Relaxed point defects in Li3VO4 (Pmn21)

Each is one defect in a periodic cell, named by the atoms that it adds and removes. Nearby atoms may have rearranged, and its site needn't be the most stable one. Unless it was free, the lattice is the bulk crystal's, which may come from another functional.

One O vacancy (Li48O63V16), relaxed in r2SCAN+rVV10:
127
Lattice="-6.2641 0 9.7924 0 0 19.5848 12.5283 10.7871 -9.7924" pbc="T T T"
Li 7.819 7.177 -4.913
Li 9.396 9.875 -4.911
O 7.984 7.111 -2.958
O 9.396 10.066 -2.955
Li 6.263 6.298 -2.468
Li 7.858 8.985 -2.456
O 6.263 6.1 -0.511
O 7.678 9.056 -0.507
Li 1.547 1.785 0.019
Li 3.131 4.478 -0.022
Li 4.714 7.182 -0.027
Li 7.813 7.179 -0.019
V 6.258 9.867 0.015
Li 9.396 9.871 0.026
O 6.247 9.847 1.722
O 3.131 4.679 1.937
O 4.545 7.117 1.928
O 7.982 7.106 1.932
O 1.669 1.744 2.017
O 9.396 10.004 2.035
Li -0.012 0.891 2.429
Li 1.581 3.607 2.435
Li 6.263 6.297 2.422
Li 4.672 8.986 2.425
Li 7.826 8.98 2.432
V 3.131 6.306 2.467
O 3.131 6.319 4.176
O -0.017 0.695 4.391
O 1.412 3.684 4.389
O 6.266 6.11 4.39
O 4.833 9.047 4.383
O 7.651 9.037 4.389
Li 1.49 1.814 4.781
Li 9.396 9.746 4.804
Li -1.56 1.788 4.878
V -0.008 4.483 4.923
Li 3.131 4.491 4.875
Li 4.708 7.177 4.88
Li 7.809 7.168 4.877
V 6.242 9.854 4.928
O -0.008 4.462 6.631
O 6.249 9.845 6.635
O 1.725 1.712 6.74
O -1.72 1.721 6.825
O 3.131 4.669 6.838
O 4.543 7.111 6.834
O 7.984 7.112 6.827
O 9.396 10.064 6.753
Li -0.004 0.904 7.308
Li -1.586 3.589 7.331
Li 1.58 3.587 7.304
Li 6.264 6.298 7.324
Li 4.669 8.985 7.337
Li 7.845 8.987 7.305
V -3.133 0.908 7.368
V 3.131 6.297 7.372
O -3.133 0.924 9.075
O 3.131 6.311 9.08
O 0.002 0.711 9.278
O -1.415 3.657 9.285
O 1.41 3.652 9.264
O 6.264 6.1 9.281
O 4.85 9.056 9.286
O 7.68 9.057 9.257
Li -1.548 1.785 9.812
Li 1.556 1.782 9.76
V 0.001 4.47 9.811
Li 3.131 4.47 9.764
Li 4.714 7.179 9.774
Li 7.813 7.182 9.765
V 6.269 9.867 9.807
Li 9.396 9.879 9.753
O 0.006 4.464 11.519
O 6.28 9.847 11.514
O 1.724 1.718 11.713
O 3.131 4.667 11.732
O 4.546 7.106 11.724
O 7.983 7.117 11.72
O 9.396 10.067 11.716
O -1.67 1.744 11.809
V -3.133 0.904 12.126
Li 0.011 0.891 12.221
Li -1.582 3.607 12.227
Li 1.58 3.59 12.216
Li 6.264 6.297 12.214
Li 4.701 8.98 12.225
Li 7.855 8.986 12.217
V 3.131 6.297 12.261
O 3.131 6.317 13.972
O 0.016 0.695 14.184
O -1.413 3.684 14.181
O 1.41 3.66 14.17
O 6.261 6.11 14.183
O 4.876 9.037 14.181
O 7.694 9.047 14.176
Li -1.491 1.814 14.573
Li 1.559 1.788 14.67
V 0.006 4.483 14.716
Li 3.131 4.477 14.663
Li 4.718 7.168 14.669
V 6.285 9.854 14.72
O 0.007 4.462 16.424
O 6.278 9.845 16.428
O -1.726 1.712 16.532
O 1.719 1.721 16.618
O 3.131 4.669 16.628
O 4.543 7.112 16.62
V -3.133 0.903 17.09
Li 0.003 0.904 17.1
Li -1.581 3.587 17.096
Li 1.585 3.589 17.123
Li 4.682 8.987 17.097
V 3.131 6.298 17.158
O -3.133 0.923 18.8
O 3.131 6.314 18.866
O 4.847 9.057 19.05
O -0.003 0.711 19.07
O -1.411 3.652 19.056
O 1.413 3.657 19.077
Li -1.557 1.782 19.552
V -0.002 4.47 19.604
O -0.008 4.464 21.311
O -1.725 1.718 21.505
V -3.133 0.905 22.049
Li -1.581 3.59 22.008
O -3.133 0.919 23.758
O -1.412 3.66 23.963
